Relaxed structures: P63/mmc Na3Sb(0001) on P63/mmc MoS2(0001)

1 cell of Na3Sb(0001) on 3 of MoS2(0001), with [2-1-10] along [1-100]; the film is strained by +3.8% and +3.8% in the plane and −0.7% along its normal. The learned potential PET-MAD placed the film on the substrate, for up to three pairs of terminations. DFT then relaxed up to 6 Å on each side of the interface, with the rest of the substrate held and the rest of the film rigid, and the same atoms of each slab alone.

The interface (12 Mo, 15 Na, 24 S and 5 Sb atoms), relaxed in r2SCAN+rVV10:
56
Lattice="0 5.4989 0 -4.7622 -2.7494 0 0 0 60.48" pbc="T T F"
S -3.176 -1.832 7.335
S -1.589 0.918 7.335
S -0.001 3.667 7.335
Mo -1.59 -0.916 8.891
Mo -3.177 1.833 8.891
Mo -0.002 1.833 8.891
S -3.177 -1.831 10.447
S -1.589 0.918 10.447
S -0.002 3.668 10.447
S -1.587 -0.916 13.496
S -3.175 1.833 13.496
S 0 1.833 13.496
Mo -3.175 -1.833 15.052
Mo -1.587 0.916 15.052
Mo 0 3.666 15.052
S -1.587 -0.916 16.608
S -3.175 1.833 16.608
S 0 1.833 16.608
S -3.175 -1.833 19.698
S -1.587 0.916 19.698
S 0 3.666 19.698
Mo -1.587 -0.916 21.253
Mo -3.175 1.833 21.253
Mo 0 1.833 21.253
S -3.175 -1.833 22.809
S -1.587 0.916 22.809
S 0 3.666 22.809
S -4.757 -0.909 25.874
S -1.582 -0.91 25.874
S -3.169 1.84 25.874
Mo -3.169 -1.826 27.429
Mo -4.756 0.923 27.43
Mo -1.582 0.922 27.429
S -4.76 -0.911 28.993
S -1.579 -0.912 28.993
S -3.168 1.844 28.992
Na -3.168 0.026 31.338
Na -4.758 -2.721 32.751
Sb -1.583 2.779 32.83
Na -3.164 0.039 34.456
Na -1.579 2.785 35.973
Na -4.751 -2.708 37.572
Sb -3.163 0.04 37.572
Na -1.578 2.791 39.143
Na -3.167 0.04 40.684
Na -4.754 -2.707 42.251
Sb -1.576 2.795 42.254
Na -3.167 0.043 43.825
Na -1.577 2.793 45.368
Na -4.751 -2.708 46.938
Sb -3.163 0.04 46.938
Na -1.578 2.791 48.509
Na -3.17 0.037 49.997
Na -4.753 -2.702 51.523
Sb -1.577 2.801 51.691
Na -3.162 0.051 53.062

The strained slab of P63/mmc Na3Sb(0001) alone (15 Na and 5 Sb atoms), relaxed in r2SCAN+rVV10:
20
Lattice="0 5.4989 0 -4.7622 -2.7494 0 0 0 35.84" pbc="T T F"
Na -3.162 0.059 7.109
Sb -1.575 2.811 8.474
Na -4.749 -2.691 8.644
Na -3.158 0.053 10.176
Na -1.571 2.804 11.646
Na -4.746 -2.696 13.242
Sb -3.158 0.051 13.242
Na -1.573 2.802 14.812
Na -3.162 0.051 16.354
Na -4.749 -2.696 17.921
Sb -1.571 2.807 17.924
Na -3.162 0.055 19.495
Na -1.572 2.805 21.038
Na -4.746 -2.696 22.608
Sb -3.158 0.051 22.608
Na -1.573 2.802 24.179
Na -3.165 0.049 25.667
Na -4.747 -2.69 27.193
Sb -1.571 2.813 27.36
Na -3.157 0.063 28.731
